Relaxed surfaces of Ni12As2Sb3 (P2/m)

Miller indices refer to the conventional cell with roughly a = 9.2 Å, b = 5.4 Å, c = 9.2 Å, beta = 90.0°. A slab's termination, or an adsorbate's site, needn't be the most stable one. Unless it was free, the lattice is the bulk crystal's, which may come from another functional.

A (10-1) slab (8 As, 48 Ni and 12 Sb atoms), relaxed in RPBE:
68
Lattice="5.5471 0 0 0 12.8787 0 0 0 26.502" pbc="T T F"
Sb 2.774 5.031 7.17
Sb 0 11.528 7.175
Ni 0 4.807 7.435
Ni 2.774 11.509 7.485
Ni 1.338 0.612 8.213
Ni 4.209 0.612 8.213
Ni 1.339 6.917 8.186
Ni 4.208 6.917 8.186
Sb 2.774 9.054 8.223
Ni 0 9.159 8.337
As 0 2.606 8.394
Ni 2.774 2.743 8.36
Ni 1.368 4.585 9.476
Ni 4.179 4.585 9.476
Ni 1.34 11.046 9.506
Ni 4.207 11.046 9.506
As 2.774 0.102 9.979
As 0 6.535 10.05
Ni 1.366 2.073 10.375
Ni 4.181 2.073 10.375
Ni 1.351 8.518 10.431
Ni 4.196 8.518 10.431
As 0 10.431 11.398
Sb 2.774 4.014 11.536
Ni 2.774 10.379 11.489
Ni 0 3.987 11.573
Ni 1.356 12.465 11.827
Ni 4.191 12.465 11.827
Ni 1.339 6.196 11.967
Ni 4.209 6.196 11.967
Sb 0 1.632 12.575
Ni 2.774 1.65 12.602
Sb 2.774 8.144 12.664
Ni 0 8.449 12.773
Ni 0 11.156 13.729
Sb 2.774 11.462 13.838
Sb 0 5.095 13.927
Ni 2.774 5.076 13.9
Ni 1.339 0.53 14.535
Ni 4.209 0.53 14.535
Ni 1.356 7.14 14.675
Ni 4.191 7.14 14.675
Ni 0 2.739 14.929
Sb 2.774 2.712 14.966
Ni 2.774 9.226 15.013
As 0 9.174 15.104
Ni 1.366 4.654 16.127
Ni 4.181 4.654 16.127
Ni 1.351 11.087 16.071
Ni 4.196 11.087 16.071
As 0 0.192 16.452
As 2.774 6.625 16.523
Ni 1.368 2.141 17.026
Ni 4.179 2.141 17.026
Ni 1.34 8.559 16.996
Ni 4.207 8.559 16.996
Ni 2.774 3.983 18.142
As 0 4.121 18.108
Ni 0 10.446 18.165
Ni 1.338 6.114 18.289
Ni 4.209 6.114 18.289
Sb 2.774 10.552 18.279
Ni 1.339 12.688 18.316
Ni 4.208 12.688 18.316
Ni 2.774 8.096 19.017
Ni 0 1.919 19.067
Sb 2.774 1.696 19.333
Sb 0 8.077 19.327

A (10-1) slab with H added as an adsorbate (8 As, 1 H, 48 Ni and 12 Sb atoms), relaxed in RPBE with the first 46 atoms held:
69
Lattice="5.5471 0 0 0 12.8787 0 0 0 26.502" pbc="T T F"
Sb 2.774 5.031 5.92
Sb 0 11.528 5.925
Ni 0 4.807 6.185
Ni 2.774 11.509 6.235
Ni 1.339 6.917 6.936
Ni 4.208 6.917 6.936
Ni 1.338 0.612 6.963
Ni 4.209 0.612 6.963
Sb 2.774 9.054 6.973
As 0 2.606 7.144
Ni 2.774 2.743 7.11
Ni 0 9.159 7.087
Ni 1.368 4.585 8.226
Ni 4.179 4.585 8.226
Ni 1.34 11.046 8.256
Ni 4.207 11.046 8.256
As 2.774 0.102 8.729
As 0 6.535 8.8
Ni 1.366 2.073 9.125
Ni 4.181 2.073 9.125
Ni 1.351 8.518 9.181
Ni 4.196 8.518 9.181
As 0 10.431 10.148
Ni 2.774 10.379 10.239
Ni 0 3.987 10.323
Sb 2.774 4.014 10.286
Ni 1.356 12.465 10.577
Ni 4.191 12.465 10.577
Ni 1.339 6.196 10.717
Ni 4.209 6.196 10.717
Sb 0 1.632 11.325
Ni 2.774 1.65 11.352
Sb 2.774 8.144 11.414
Ni 0 8.449 11.523
Ni 0 11.156 12.479
Ni 2.774 5.076 12.65
Sb 2.774 11.462 12.588
Sb 0 5.095 12.677
Ni 1.339 0.53 13.285
Ni 4.209 0.53 13.285
Ni 1.356 7.14 13.425
Ni 4.191 7.14 13.425
Ni 0 2.739 13.679
Sb 2.774 2.712 13.716
Ni 2.774 9.226 13.763
As 0 9.174 13.854
Ni 1.339 11.096 14.804
Ni 4.208 11.096 14.801
Ni 1.363 4.649 14.869
Ni 4.175 4.64 14.892
As 5.543 0.192 15.204
As 2.776 6.637 15.268
Ni 1.378 2.093 15.761
Ni 4.175 2.125 15.788
Ni 1.325 8.572 15.755
Ni 4.223 8.566 15.753
Ni 2.723 3.98 16.891
As 0.013 4.146 16.853
Ni 1.33 6.14 17.024
Ni 4.198 6.11 17.042
Ni 5.545 10.451 16.983
Sb 2.778 10.55 16.963
Ni 1.316 12.682 17.155
Ni 4.243 12.691 17.16
Ni 0.025 1.986 17.818
Ni 2.773 8.109 17.763
H 0.005 11.879 17.935
Sb 2.781 1.713 18.088
Sb 5.537 8.067 18.093

A (10-1) slab with H added as an adsorbate (8 As, 1 H, 48 Ni and 12 Sb atoms), relaxed in RPBE with the first 46 atoms held:
69
Lattice="5.5471 0 0 0 12.8787 0 0 0 26.502" pbc="T T F"
Sb 2.774 5.031 5.92
Sb 0 11.528 5.925
Ni 0 4.807 6.185
Ni 2.774 11.509 6.235
Ni 1.339 6.917 6.936
Ni 4.208 6.917 6.936
Ni 1.338 0.612 6.963
Ni 4.209 0.612 6.963
Sb 2.774 9.054 6.973
As 0 2.606 7.144
Ni 2.774 2.743 7.11
Ni 0 9.159 7.087
Ni 1.368 4.585 8.226
Ni 4.179 4.585 8.226
Ni 1.34 11.046 8.256
Ni 4.207 11.046 8.256
As 2.774 0.102 8.729
As 0 6.535 8.8
Ni 1.366 2.073 9.125
Ni 4.181 2.073 9.125
Ni 1.351 8.518 9.181
Ni 4.196 8.518 9.181
As 0 10.431 10.148
Ni 2.774 10.379 10.239
Ni 0 3.987 10.323
Sb 2.774 4.014 10.286
Ni 1.356 12.465 10.577
Ni 4.191 12.465 10.577
Ni 1.339 6.196 10.717
Ni 4.209 6.196 10.717
Sb 0 1.632 11.325
Ni 2.774 1.65 11.352
Sb 2.774 8.144 11.414
Ni 0 8.449 11.523
Ni 0 11.156 12.479
Ni 2.774 5.076 12.65
Sb 2.774 11.462 12.588
Sb 0 5.095 12.677
Ni 1.339 0.53 13.285
Ni 4.209 0.53 13.285
Ni 1.356 7.14 13.425
Ni 4.191 7.14 13.425
Ni 0 2.739 13.679
Sb 2.774 2.712 13.716
Ni 2.774 9.226 13.763
As 0 9.174 13.854
Ni 1.355 11.088 14.811
Ni 4.193 11.087 14.812
Ni 1.367 4.668 14.894
Ni 4.181 4.667 14.891
As 0 0.196 15.205
As 2.774 6.628 15.255
Ni 1.35 8.561 15.746
Ni 4.197 8.561 15.746
Ni 1.368 2.145 15.776
Ni 4.177 2.14 15.774
Ni 2.776 3.956 16.905
As 5.545 4.125 16.863
Ni 0 10.466 16.887
Sb 2.773 10.537 17.027
Ni 1.377 6.093 17.121
Ni 4.169 6.095 17.119
Ni 1.352 12.683 17.059
Ni 4.193 12.683 17.059
Ni 0.001 1.914 17.81
Ni 2.773 8.085 17.824
Sb 0 8.112 18.05
Sb 2.772 1.681 18.095
H 2.772 6.373 18.109
